Relaxed structures from a DFT study of these cases:
- PH3 adsorbed on Si(100)-(2×1), with one H on each dimer atom
- the reaction PH3 → PH2* + H* (opening one of the surface's Si-Si bonds) on Si(100)-(2×1), with one H on each dimer atom
- the reaction Si-H* + PH3 → Si-PH2* + H2 on Si(100)-(2×1), with one H on each dimer atom

They can include metastable forms and reference structures, such as a clean host or a free molecule. Learned potentials proposed many of the starting structures, and made any amorphous part.

A slab (H27PSi56), relaxed in r2SCAN+rVV10 with the first 32 atoms held:
84
Lattice="10.8715 0 0 0 10.8715 0 0 0 27.5" pbc="T T F"
H 0.806 0.806 6.006
H 6.239 0.804 6
H 1.912 1.912 6.006
H 7.35 1.914 6
H 3.524 3.524 6.006
H 8.957 3.522 6
H 4.63 4.63 6.006
H 10.068 4.632 6
H 0.804 6.239 6
H 6.242 6.242 6.006
H 7.348 7.348 6.006
H 1.914 7.35 6
H 3.522 8.957 6
H 8.959 8.959 6.006
H 4.632 10.068 6
H 10.066 10.066 6.006
Si 0 0 6.928
Si 5.436 0 6.928
Si 2.718 2.718 6.928
Si 8.154 2.718 6.928
Si 0 5.436 6.928
Si 5.436 5.436 6.928
Si 2.718 8.154 6.928
Si 8.154 8.154 6.928
Si 4.077 1.359 8.287
Si 9.513 1.359 8.287
Si 1.359 4.077 8.287
Si 6.795 4.077 8.287
Si 4.077 6.795 8.287
Si 9.513 6.795 8.287
Si 1.359 9.513 8.287
Si 6.795 9.513 8.287
Si 8.133 0.022 9.644
Si 5.459 2.695 9.643
Si 10.849 2.74 9.645
Si 8.175 5.414 9.644
Si 2.696 5.461 9.643
Si 0.026 8.13 9.644
Si 5.411 8.178 9.645
Si 2.74 10.847 9.645
Si 1.357 1.354 10.921
Si 4.079 4.08 10.92
Si 6.791 6.793 10.92
Si 9.516 9.514 10.919
Si 6.792 1.356 11.083
Si 9.513 4.077 11.081
Si 1.366 6.803 11.087
Si 4.074 9.509 11.09
Si 2.718 2.719 12.229
Si 5.431 5.44 12.244
Si 8.153 8.153 12.23
Si 0.005 10.865 12.245
Si 8.151 2.715 12.479
Si 0.005 5.44 12.476
Si 2.72 8.155 12.508
Si 5.433 10.868 12.486
Si 9.584 1.282 13.722
Si 3.999 1.435 13.723
Si 1.436 4.007 13.717
Si 6.72 4.147 13.721
Si 9.442 6.871 13.716
Si 6.873 9.433 13.726
Si 4.155 6.721 13.755
Si 1.284 9.589 13.756
Si 2.197 0.535 14.947
Si 0.494 2.229 14.934
Si 4.931 3.219 14.944
Si 7.665 5.929 14.935
Si 5.971 7.632 14.948
Si 10.351 8.661 14.95
Si 8.654 10.368 14.945
Si 3.226 4.916 14.951
H 0.119 2.605 16.33
H 5.307 2.839 16.339
H 8.042 5.554 16.331
H 8.273 10.745 16.338
H 2.563 0.224 16.359
H 2.837 5.254 16.351
H 5.657 7.997 16.36
H 10.688 8.274 16.351
P 2.947 8.388 17.202
H 3.871 9.31 17.756
H 1.884 8.809 18.045
H 3.342 7.334 18.067

A slab (H27PSi56), relaxed in r2SCAN+rVV10 with the first 32 atoms held:
84
Lattice="10.8715 0 0 0 10.8715 0 0 0 27.5" pbc="T T F"
H 0.806 0.806 6.006
H 6.239 0.804 6
H 1.912 1.912 6.006
H 7.35 1.914 6
H 3.524 3.524 6.006
H 8.957 3.522 6
H 4.63 4.63 6.006
H 10.068 4.632 6
H 0.804 6.239 6
H 6.242 6.242 6.006
H 7.348 7.348 6.006
H 1.914 7.35 6
H 3.522 8.957 6
H 8.959 8.959 6.006
H 4.632 10.068 6
H 10.066 10.066 6.006
Si 0 0 6.928
Si 5.436 0 6.928
Si 2.718 2.718 6.928
Si 8.154 2.718 6.928
Si 0 5.436 6.928
Si 5.436 5.436 6.928
Si 2.718 8.154 6.928
Si 8.154 8.154 6.928
Si 4.077 1.359 8.287
Si 9.513 1.359 8.287
Si 1.359 4.077 8.287
Si 6.795 4.077 8.287
Si 4.077 6.795 8.287
Si 9.513 6.795 8.287
Si 1.359 9.513 8.287
Si 6.795 9.513 8.287
Si 8.133 0.022 9.644
Si 5.459 2.696 9.643
Si 10.849 2.741 9.645
Si 8.174 5.414 9.644
Si 2.696 5.461 9.644
Si 0.026 8.13 9.644
Si 5.412 8.177 9.645
Si 2.74 10.846 9.645
Si 1.357 1.354 10.919
Si 4.079 4.081 10.921
Si 6.791 6.793 10.92
Si 9.517 9.514 10.918
Si 6.793 1.358 11.083
Si 9.512 4.077 11.081
Si 1.365 6.801 11.088
Si 4.073 9.508 11.089
Si 2.719 2.716 12.228
Si 5.43 5.442 12.248
Si 8.156 8.152 12.228
Si 0.005 10.867 12.243
Si 8.152 2.718 12.481
Si 0.003 5.439 12.48
Si 2.719 8.153 12.507
Si 5.433 10.869 12.482
Si 9.586 1.283 13.723
Si 4 1.432 13.722
Si 1.435 4.001 13.716
Si 6.72 4.151 13.725
Si 9.441 6.871 13.721
Si 6.874 9.435 13.718
Si 4.152 6.722 13.76
Si 1.283 9.588 13.752
Si 2.203 0.525 14.949
Si 0.5 2.221 14.938
Si 4.932 3.215 14.943
Si 3.225 4.91 14.949
Si 7.658 5.937 14.941
Si 5.966 7.645 14.949
Si 10.349 8.667 14.949
Si 8.651 10.371 14.941
H 0.124 2.6 16.333
H 5.306 2.837 16.339
H 8.036 5.562 16.337
H 8.267 10.746 16.334
H 2.574 0.193 16.355
H 2.829 5.232 16.351
H 5.649 8.038 16.353
H 10.687 8.293 16.353
P 2.894 8.095 17.301
H 3.697 7.152 17.992
H 3.38 9.194 18.056
H 1.773 7.896 18.15

A slab (H27PSi56), relaxed in r2SCAN+rVV10 with the first 32 atoms held:
84
Lattice="10.8715 0 0 0 10.8715 0 0 0 27.5" pbc="T T F"
H 0.806 0.806 6.006
H 6.239 0.804 6
H 1.912 1.912 6.006
H 7.35 1.914 6
H 3.524 3.524 6.006
H 8.957 3.522 6
H 4.63 4.63 6.006
H 10.068 4.632 6
H 0.804 6.239 6
H 6.242 6.242 6.006
H 7.348 7.348 6.006
H 1.914 7.35 6
H 3.522 8.957 6
H 8.959 8.959 6.006
H 4.632 10.068 6
H 10.066 10.066 6.006
Si 0 0 6.928
Si 5.436 0 6.928
Si 2.718 2.718 6.928
Si 8.154 2.718 6.928
Si 0 5.436 6.928
Si 5.436 5.436 6.928
Si 2.718 8.154 6.928
Si 8.154 8.154 6.928
Si 4.077 1.359 8.287
Si 9.513 1.359 8.287
Si 1.359 4.077 8.287
Si 6.795 4.077 8.287
Si 4.077 6.795 8.287
Si 9.513 6.795 8.287
Si 1.359 9.513 8.287
Si 6.795 9.513 8.287
Si 8.131 0.025 9.644
Si 5.461 2.695 9.643
Si 10.847 2.741 9.644
Si 8.177 5.411 9.644
Si 2.696 5.458 9.643
Si 0.023 8.132 9.643
Si 5.413 8.176 9.643
Si 2.739 10.849 9.644
Si 1.355 1.358 10.919
Si 4.081 4.078 10.917
Si 6.794 6.791 10.918
Si 9.514 9.516 10.917
Si 6.802 1.366 11.086
Si 9.508 4.073 11.087
Si 1.356 6.792 11.081
Si 4.078 9.514 11.081
Si 10.866 0.005 12.241
Si 2.719 2.719 12.226
Si 5.441 5.43 12.241
Si 8.155 8.154 12.226
Si 5.441 0.006 12.475
Si 8.155 2.72 12.504
Si 10.868 5.432 12.483
Si 2.716 8.152 12.476
Si 4.007 1.437 13.713
Si 1.436 3.999 13.72
Si 4.148 6.72 13.718
Si 9.435 6.872 13.719
Si 6.874 9.441 13.713
Si 1.284 9.583 13.718
Si 9.59 1.283 13.75
Si 6.72 4.154 13.751
Si 2.229 0.494 14.929
Si 0.535 2.197 14.94
Si 4.915 3.226 14.947
Si 3.219 4.933 14.939
Si 7.633 5.971 14.941
Si 5.93 7.665 14.93
Si 10.369 8.654 14.939
Si 8.663 10.35 14.946
H 2.606 0.123 16.326
H 5.255 2.838 16.347
H 2.836 5.31 16.333
H 5.558 8.044 16.326
H 10.746 8.271 16.332
H 8.273 10.691 16.345
H 0.223 2.563 16.352
H 8 5.66 16.353
P 8.384 2.956 17.205
H 9.336 3.892 17.679
H 8.831 1.925 18.072
H 7.37 3.402 18.093

A slab (H27PSi56), relaxed in r2SCAN+rVV10 with the first 32 atoms held:
84
Lattice="10.8715 0 0 0 10.8715 0 0 0 27.5" pbc="T T F"
H 0.806 0.806 6.006
H 6.239 0.804 6
H 1.912 1.912 6.006
H 7.35 1.914 6
H 3.524 3.524 6.006
H 8.957 3.522 6
H 4.63 4.63 6.006
H 10.068 4.632 6
H 0.804 6.239 6
H 6.242 6.242 6.006
H 7.348 7.348 6.006
H 1.914 7.35 6
H 3.522 8.957 6
H 8.959 8.959 6.006
H 4.632 10.068 6
H 10.066 10.066 6.006
Si 0 0 6.928
Si 5.436 0 6.928
Si 2.718 2.718 6.928
Si 8.154 2.718 6.928
Si 0 5.436 6.928
Si 5.436 5.436 6.928
Si 2.718 8.154 6.928
Si 8.154 8.154 6.928
Si 4.077 1.359 8.287
Si 9.513 1.359 8.287
Si 1.359 4.077 8.287
Si 6.795 4.077 8.287
Si 4.077 6.795 8.287
Si 9.513 6.795 8.287
Si 1.359 9.513 8.287
Si 6.795 9.513 8.287
Si 8.132 0.023 9.645
Si 5.461 2.694 9.644
Si 10.848 2.741 9.645
Si 8.176 5.412 9.644
Si 2.696 5.459 9.644
Si 0.023 8.13 9.644
Si 5.414 8.177 9.644
Si 2.74 10.849 9.645
Si 1.357 1.358 10.92
Si 4.079 4.077 10.92
Si 6.795 6.793 10.918
Si 9.513 9.514 10.92
Si 6.796 1.36 11.088
Si 9.509 4.073 11.085
Si 1.359 6.796 11.084
Si 4.079 9.515 11.085
Si 0 0.001 12.24
Si 2.719 2.718 12.233
Si 5.439 5.434 12.239
Si 8.154 8.152 12.234
Si 5.438 0.002 12.488
Si 8.153 2.716 12.496
Si 10.869 5.433 12.482
Si 2.72 8.155 12.484
Si 9.59 1.279 13.74
Si 4.001 1.436 13.728
Si 1.433 4.001 13.723
Si 6.717 4.153 13.739
Si 4.154 6.723 13.727
Si 9.437 6.867 13.724
Si 6.874 9.434 13.729
Si 1.286 9.588 13.729
Si 2.214 0.507 14.949
Si 0.514 2.212 14.949
Si 4.915 3.232 14.95
Si 3.217 4.937 14.943
Si 7.647 5.948 14.949
Si 5.943 7.649 14.95
Si 10.372 8.653 14.942
Si 8.668 10.35 14.949
H 2.591 0.131 16.344
H 0.148 2.596 16.344
H 2.84 5.311 16.338
H 8.027 5.582 16.346
H 5.567 8.026 16.344
H 10.746 8.279 16.339
H 8.05 2.604 16.441
H 5.265 2.861 16.352
H 8.291 10.7 16.35
P 7.771 2.301 17.802
H 9.144 2.118 18.117
H 7.787 3.669 18.183

A slab (H27PSi56), relaxed in r2SCAN+rVV10 with the first 32 atoms held:
84
Lattice="10.8715 0 0 0 10.8715 0 0 0 27.5" pbc="T T F"
H 0.806 0.806 6.006
H 6.239 0.804 6
H 1.912 1.912 6.006
H 7.35 1.914 6
H 3.524 3.524 6.006
H 8.957 3.522 6
H 4.63 4.63 6.006
H 10.068 4.632 6
H 0.804 6.239 6
H 6.242 6.242 6.006
H 7.348 7.348 6.006
H 1.914 7.35 6
H 3.522 8.957 6
H 8.959 8.959 6.006
H 4.632 10.068 6
H 10.066 10.066 6.006
Si 0 0 6.928
Si 5.436 0 6.928
Si 2.718 2.718 6.928
Si 8.154 2.718 6.928
Si 0 5.436 6.928
Si 5.436 5.436 6.928
Si 2.718 8.154 6.928
Si 8.154 8.154 6.928
Si 4.077 1.359 8.287
Si 9.513 1.359 8.287
Si 1.359 4.077 8.287
Si 6.795 4.077 8.287
Si 4.077 6.795 8.287
Si 9.513 6.795 8.287
Si 1.359 9.513 8.287
Si 6.795 9.513 8.287
Si 8.131 0.023 9.644
Si 5.459 2.695 9.643
Si 10.849 2.742 9.644
Si 8.178 5.413 9.644
Si 2.693 5.459 9.644
Si 0.024 8.13 9.644
Si 5.413 8.177 9.644
Si 2.741 10.849 9.644
Si 1.36 1.361 10.917
Si 4.075 4.077 10.916
Si 6.797 6.796 10.918
Si 9.513 9.511 10.918
Si 6.795 1.359 11.083
Si 9.516 4.08 11.085
Si 1.358 6.794 11.086
Si 4.076 9.511 11.083
Si 0.001 0 12.229
Si 2.717 2.719 12.235
Si 5.434 5.437 12.229
Si 8.156 8.152 12.238
Si 8.156 2.72 12.48
Si 0.001 5.437 12.494
Si 2.717 8.152 12.486
Si 5.435 10.87 12.482
Si 9.59 1.285 13.718
Si 4.001 1.433 13.722
Si 1.438 4 13.734
Si 6.719 4.154 13.716
Si 4.154 6.717 13.724
Si 9.436 6.872 13.739
Si 6.869 9.437 13.724
Si 1.282 9.59 13.723
Si 2.212 0.505 14.943
Si 0.508 2.205 14.943
Si 4.938 3.218 14.937
Si 3.239 4.921 14.944
Si 7.638 5.941 14.944
Si 5.94 7.648 14.943
Si 10.358 8.677 14.944
Si 8.655 10.375 14.939
H 2.588 0.128 16.337
H 0.125 2.57 16.339
H 5.319 2.842 16.331
H 2.886 5.294 16.345
H 7.999 5.551 16.338
H 5.561 8.024 16.337
H 10.739 8.332 16.345
H 8.282 10.756 16.334
H 0.1 5.628 16.441
P 0.321 5.844 17.828
H 9.841 6.214 18.06
H 0.086 4.481 18.151

A slab (H27PSi56), relaxed in r2SCAN+rVV10 with the first 32 atoms held:
84
Lattice="10.8715 0 0 0 10.8715 0 0 0 27.5" pbc="T T F"
H 0.806 0.806 6.006
H 6.239 0.804 6
H 1.912 1.912 6.006
H 7.35 1.914 6
H 3.524 3.524 6.006
H 8.957 3.522 6
H 4.63 4.63 6.006
H 10.068 4.632 6
H 0.804 6.239 6
H 6.242 6.242 6.006
H 7.348 7.348 6.006
H 1.914 7.35 6
H 3.522 8.957 6
H 8.959 8.959 6.006
H 4.632 10.068 6
H 10.066 10.066 6.006
Si 0 0 6.928
Si 5.436 0 6.928
Si 2.718 2.718 6.928
Si 8.154 2.718 6.928
Si 0 5.436 6.928
Si 5.436 5.436 6.928
Si 2.718 8.154 6.928
Si 8.154 8.154 6.928
Si 4.077 1.359 8.287
Si 9.513 1.359 8.287
Si 1.359 4.077 8.287
Si 6.795 4.077 8.287
Si 4.077 6.795 8.287
Si 9.513 6.795 8.287
Si 1.359 9.513 8.287
Si 6.795 9.513 8.287
Si 8.134 0.02 9.643
Si 5.462 2.692 9.645
Si 10.867 2.735 9.643
Si 8.155 5.422 9.643
Si 2.693 5.462 9.646
Si 0.025 8.128 9.645
Si 5.419 8.162 9.644
Si 2.733 10.868 9.647
Si 4.078 4.078 10.919
Si 9.514 9.511 10.918
Si 1.383 1.387 10.965
Si 9.512 4.079 11.034
Si 6.766 6.772 10.962
Si 4.075 9.511 11.046
Si 6.799 1.354 11.084
Si 1.36 6.797 11.091
Si 0.008 0.001 12.236
Si 8.149 8.148 12.236
Si 2.757 2.764 12.303
Si 5.398 5.394 12.302
Si 8.191 2.722 12.445
Si 10.839 5.424 12.452
Si 2.736 8.174 12.466
Si 5.429 10.841 12.456
Si 9.592 1.28 13.719
Si 4.031 1.395 13.731
Si 1.386 4.028 13.741
Si 6.776 4.124 13.717
Si 9.436 6.868 13.723
Si 6.865 9.427 13.726
Si 1.289 9.588 13.726
Si 4.129 6.741 13.757
Si 10.359 8.669 14.936
Si 8.654 10.367 14.935
Si 2.214 0.505 14.953
Si 0.501 2.207 14.954
Si 5.483 2.691 15.043
Si 7.656 5.936 14.952
Si 5.948 7.64 14.965
Si 2.514 5.618 15.062
H 1.495 6.702 15.228
H 6.389 1.778 15.799
H 4.739 3.489 16.055
H 8.038 5.559 16.346
H 10.716 8.312 16.34
H 8.285 10.742 16.332
H 2.58 0.129 16.352
H 0.114 2.567 16.351
H 5.59 8.026 16.361
H 2.651 3.744 17.147
P 3.045 5.105 17.22
H 1.765 5.53 17.674

A slab (H25PSi56), relaxed in r2SCAN+rVV10 with the first 32 atoms held:
82
Lattice="10.8715 0 0 0 10.8715 0 0 0 27.5" pbc="T T F"
H 0.806 0.806 6.005
H 6.239 0.804 6
H 1.912 1.912 6.005
H 7.35 1.914 6
H 3.524 3.524 6.005
H 8.957 3.522 6
H 4.63 4.63 6.005
H 10.068 4.632 6
H 0.804 6.239 6
H 6.242 6.242 6.005
H 7.348 7.348 6.005
H 1.914 7.35 6
H 3.522 8.957 6
H 8.959 8.959 6.005
H 4.632 10.068 6
H 10.066 10.066 6.005
Si 0 0 6.928
Si 5.436 0 6.928
Si 2.718 2.718 6.928
Si 8.154 2.718 6.928
Si 0 5.436 6.928
Si 5.436 5.436 6.928
Si 2.718 8.154 6.928
Si 8.154 8.154 6.928
Si 4.077 1.359 8.287
Si 9.513 1.359 8.287
Si 1.359 4.077 8.287
Si 6.795 4.077 8.287
Si 4.077 6.795 8.287
Si 9.513 6.795 8.287
Si 1.359 9.513 8.287
Si 6.795 9.513 8.287
Si 8.131 0.023 9.644
Si 5.459 2.694 9.642
Si 10.848 2.742 9.644
Si 8.176 5.412 9.642
Si 2.695 5.459 9.643
Si 0.023 8.129 9.643
Si 5.413 8.177 9.643
Si 2.741 10.848 9.642
Si 1.359 1.358 10.916
Si 4.077 4.077 10.918
Si 6.795 6.793 10.914
Si 9.513 9.513 10.916
Si 6.795 1.36 11.084
Si 9.511 4.076 11.083
Si 1.358 6.796 11.084
Si 4.077 9.513 11.083
Si 0.002 -0.001 12.231
Si 2.718 2.719 12.232
Si 5.438 5.435 12.232
Si 8.153 8.152 12.23
Si 5.434 0.002 12.484
Si 8.153 2.718 12.486
Si 10.87 5.436 12.485
Si 2.718 8.155 12.485
Si 9.592 1.278 13.721
Si 4 1.435 13.726
Si 1.433 3.999 13.725
Si 6.718 4.155 13.727
Si 4.154 6.72 13.723
Si 9.436 6.872 13.726
Si 6.872 9.435 13.72
Si 1.284 9.591 13.728
Si 2.21 0.51 14.949
Si 0.505 2.211 14.947
Si 4.925 3.228 14.944
Si 3.222 4.932 14.942
Si 7.646 5.945 14.945
Si 5.943 7.649 14.943
Si 10.36 8.668 14.94
Si 8.653 10.369 14.949
H 2.59 0.131 16.342
H 0.125 2.593 16.339
H 5.298 2.856 16.341
H 2.847 5.309 16.337
H 8.021 5.568 16.341
H 5.562 8.026 16.337
H 10.729 8.3 16.34
H 7.089 0.899 16.751
P 8.244 0.139 17.09
H 7.489 9.85 17.415

A slab (H25PSi56), relaxed in r2SCAN+rVV10 with the first 32 atoms held:
82
Lattice="10.8715 0 0 0 10.8715 0 0 0 27.5" pbc="T T F"
H 0.806 0.806 6.005
H 6.239 0.804 6
H 1.912 1.912 6.005
H 7.35 1.914 6
H 3.524 3.524 6.005
H 8.957 3.522 6
H 4.63 4.63 6.005
H 10.068 4.632 6
H 0.804 6.239 6
H 6.242 6.242 6.005
H 7.348 7.348 6.005
H 1.914 7.35 6
H 3.522 8.957 6
H 8.959 8.959 6.005
H 4.632 10.068 6
H 10.066 10.066 6.005
Si 0 0 6.928
Si 5.436 0 6.928
Si 2.718 2.718 6.928
Si 8.154 2.718 6.928
Si 0 5.436 6.928
Si 5.436 5.436 6.928
Si 2.718 8.154 6.928
Si 8.154 8.154 6.928
Si 4.077 1.359 8.287
Si 9.513 1.359 8.287
Si 1.359 4.077 8.287
Si 6.795 4.077 8.287
Si 4.077 6.795 8.287
Si 9.513 6.795 8.287
Si 1.359 9.513 8.287
Si 6.795 9.513 8.287
Si 8.132 0.023 9.645
Si 5.459 2.695 9.643
Si 10.848 2.742 9.645
Si 8.176 5.413 9.643
Si 2.695 5.459 9.644
Si 0.024 8.129 9.644
Si 5.414 8.178 9.645
Si 2.74 10.849 9.644
Si 1.359 1.358 10.921
Si 4.077 4.077 10.921
Si 6.795 6.793 10.919
Si 9.513 9.512 10.919
Si 6.794 1.361 11.086
Si 9.511 4.076 11.084
Si 1.359 6.795 11.086
Si 4.077 9.513 11.085
Si 2.719 2.718 12.238
Si 5.438 5.434 12.238
Si 8.156 8.151 12.235
Si 0.002 10.869 12.237
Si 5.434 0.003 12.487
Si 8.151 2.72 12.488
Si -0.001 5.434 12.487
Si 2.72 8.154 12.488
Si 9.587 1.28 13.722
Si 4.002 1.437 13.734
Si 1.434 4.001 13.73
Si 6.716 4.153 13.734
Si 4.155 6.72 13.73
Si 9.438 6.869 13.731
Si 6.874 9.437 13.723
Si 1.284 9.588 13.732
Si 0.504 2.209 14.946
Si 3.225 4.93 14.95
Si 5.946 7.649 14.948
Si 10.362 8.664 14.946
Si 2.21 0.508 14.952
Si 4.926 3.226 14.958
Si 7.647 5.943 14.951
Si 8.656 10.369 14.951
H 2.584 0.133 16.348
H 0.123 2.586 16.341
H 2.845 5.31 16.343
H 8.021 5.566 16.347
H 5.568 8.028 16.342
H 10.732 8.299 16.346
H 5.298 2.855 16.354
P 7.935 0.22 16.978
H 9.239 0.403 17.515
H 7.792 9.79 17.531
